Relaxed surfaces of Y2OsRh (Fm-3m)

Miller indices refer to the conventional cell with roughly a = 6.8 Å. A slab's termination, or an adsorbate's site, needn't be the most stable one. Unless it was free, the lattice is the bulk crystal's, which may come from another functional.

A (110) slab (6 Os, 6 Rh and 12 Y atoms), relaxed in r2SCAN:
24
Lattice="4.8174 0 0 0 6.8128 0 0 0 27.3434" pbc="T T F"
Y 2.409 1.689 7.636
Y 2.409 5.124 7.636
Os 0 0 7.816
Rh 0 3.406 7.845
Rh 2.409 0 10.042
Os 2.409 3.406 10.01
Y 0 1.7 10.073
Y 0 5.113 10.073
Os 0 0 12.494
Y 2.409 1.706 12.464
Rh 0 3.406 12.485
Y 2.409 5.107 12.464
Os 2.409 3.406 14.849
Rh 2.409 0 14.858
Y 0 1.7 14.88
Y 0 5.112 14.88
Os 0 0 17.333
Y 2.409 1.706 17.27
Rh 0 3.406 17.302
Y 2.409 5.106 17.27
Rh 2.409 0 19.499
Os 2.409 3.406 19.527
Y 0 1.718 19.707
Y 0 5.095 19.707

A (111) slab (8 Os, 8 Rh and 16 Y atoms), relaxed in r2SCAN:
32
Lattice="4.8174 0 0 0 8.3439 0 0 0 31.0335" pbc="T T F"
Rh 0 2.775 8.122
Y 2.409 1.394 8.583
Y 0 5.566 8.594
Os 0 0.034 9.625
Os 2.409 4.169 9.614
Y 2.409 6.95 10.563
Y 0 2.797 10.707
Rh 0 5.583 11.523
Rh 2.409 1.379 11.58
Y 0 8.33 12.544
Y 2.409 4.196 12.568
Os 2.409 6.953 13.53
Os 0 2.789 13.598
Y 2.409 1.39 14.524
Y 0 5.566 14.535
Rh 2.409 4.175 15.531
Rh 0 8.341 15.503
Y 0 2.782 16.509
Y 2.409 6.95 16.499
Os 2.409 1.383 17.435
Os 0 5.563 17.504
Y 2.409 4.186 18.49
Y 0 8.32 18.466
Rh 0 2.793 19.454
Rh 2.409 6.933 19.511
Y 2.409 1.375 20.327
Y 0 5.566 20.471
Os 0 0.003 21.42
Os 2.409 4.137 21.408
Y 2.409 6.95 22.439
Y 0 2.778 22.451
Rh 2.409 1.397 22.911

A (331) slab (14 Os, 14 Rh and 28 Y atoms), relaxed in r2SCAN:
56
Lattice="9.6347 0 0 2.4087 10.4992 0 0 0 26.2407" pbc="T T F"
Rh 4.816 2.675 7.931
Y 2.203 1.874 8.103
Y 7.43 1.874 8.11
Os 9.632 0.105 8.645
Os 4.82 0.226 8.605
Y 4.859 8.919 8.743
Y 9.594 8.915 8.75
Rh 7.226 7.228 9.345
Y 4.829 5.451 9.437
Rh 2.411 7.195 9.385
Y 9.622 5.44 9.466
Os 2.393 3.871 10.029
Os 7.243 3.878 10.046
Y 4.815 2.227 10.546
Y 9.638 2.238 10.504
Rh 2.405 0.554 10.754
Rh 7.231 0.558 10.758
Y 2.408 9.376 11.144
Y 7.227 9.376 11.144
Os 4.821 7.701 11.448
Os 9.631 7.697 11.456
Y 2.41 6.079 11.929
Y 7.225 6.083 11.922
Rh 4.818 4.488 12.32
Rh 9.634 4.477 12.318
Y 2.406 2.802 12.789
Y 7.229 2.803 12.791
Os 4.816 1.096 13.144
Os 9.636 1.115 13.097
Y 9.632 9.906 13.449
Y 4.82 9.907 13.452
Rh 2.408 8.221 13.921
Rh 7.226 8.233 13.923
Y 4.816 6.631 14.312
Y 9.636 6.626 14.319
Os 2.405 5.008 14.793
Os 7.23 5.012 14.785
Y 4.818 3.333 15.097
Y 9.634 3.333 15.097
Rh 2.412 1.656 15.486
Rh 7.221 1.653 15.483
Y 2.411 10.482 15.695
Y 7.223 10.472 15.736
Os 4.833 8.838 16.211
Os 9.618 8.832 16.195
Y 2.397 7.258 16.804
Y 7.239 7.269 16.775
Rh 4.815 5.514 16.856
Rh 9.635 5.481 16.896
Y 2.367 3.79 17.498
Y 7.267 3.795 17.491
Os 9.633 1.984 17.636
Os 4.82 2.105 17.595
Y 2.615 0.336 18.138
Y 7.022 0.336 18.13
Rh 2.41 10.035 18.31

A (311) slab (14 Os, 14 Rh and 28 Y atoms), relaxed in r2SCAN:
56
Lattice="8.3439 0 0 2.7813 9.2246 0 0 0 29.6789" pbc="T T F"
Os 8.077 0.054 8.099
Y 5.473 0.847 8.154
Y 6.55 5.551 8.208
Rh 2.847 1.645 8.995
Rh 4.157 6.369 8.97
Y 8.313 2.513 9.134
Y 9.667 7.129 9.144
Os 5.594 3.357 9.699
Os 6.976 7.914 9.682
Y 2.848 4.168 10.158
Y 4.196 8.817 10.216
Rh 8.299 5.028 10.591
Rh 6.926 0.427 10.72
Y 4.209 1.241 11.306
Y 5.58 5.867 11.34
Os 1.396 2.12 11.728
Os 2.771 6.688 11.733
Y 8.359 7.529 12.249
Y 6.972 2.939 12.252
Rh 4.152 3.778 12.788
Rh 5.558 8.39 12.812
Y 8.338 0.003 13.286
Y 9.728 4.613 13.265
Os 5.587 0.831 13.82
Os 6.964 5.446 13.84
Y 2.773 1.684 14.332
Y 4.152 6.292 14.346
Rh 8.344 2.516 14.839
Rh 9.735 7.128 14.839
Y 5.571 3.348 15.347
Y 6.974 7.964 15.333
Os 4.161 8.811 15.839
Os 2.757 4.2 15.858
Y 6.96 0.419 16.414
Y 8.35 5.028 16.393
Rh 4.192 1.254 16.891
Rh 5.568 5.867 16.866
Y 1.372 2.092 17.427
Y 2.767 6.728 17.43
Os 8.354 7.568 17.946
Os 6.948 2.912 17.951
Y 5.545 8.389 18.339
Y 4.135 3.79 18.373
Rh 1.418 4.604 18.959
Rh 0.045 0.003 19.088
Y 5.496 0.863 19.521
Y 6.929 5.439 19.463
Os 2.75 1.674 19.98
Os 4.149 6.342 19.996
Y 8.375 2.519 20.545
Y 9.802 7.127 20.535
Rh 5.496 3.386 20.684
Rh 6.968 7.888 20.709
Y 2.871 4.185 21.525
Y 4.575 8.705 21.471
Os 8.61 4.978 21.58

A (211) slab (8 Os, 8 Rh and 16 Y atoms), relaxed in r2SCAN:
32
Lattice="4.8174 0 0 0 11.8001 0 0 0 25.0346" pbc="T T F"
Y 0 2.788 7.708
Y 0 8.832 7.675
Rh 0 5.818 7.973
Os 0 11.771 7.976
Y 2.409 5.017 8.952
Os 2.409 7.965 9.012
Y 2.409 10.926 8.988
Rh 2.409 2.055 9.054
Os 0 3.94 10.355
Rh 0 9.848 10.407
Y 0 0.974 10.528
Y 0 6.906 10.459
Y 2.409 2.979 11.792
Rh 2.409 5.879 11.77
Y 2.409 8.884 11.761
Os 2.409 11.787 11.85
Y 0 4.887 13.243
Os 0 7.879 13.185
Rh 0 1.987 13.265
Y 0 10.783 13.273
Y 2.409 6.893 14.506
Y 2.409 0.96 14.575
Rh 2.409 9.819 14.627
Os 2.409 3.927 14.679
Rh 0 5.812 15.98
Y 0 8.741 16.047
Os 0 11.702 16.023
Y 0 2.849 16.083
Rh 2.409 2.049 17.061
Os 2.409 7.896 17.058
Y 2.409 5.078 17.326
Y 2.409 10.835 17.359
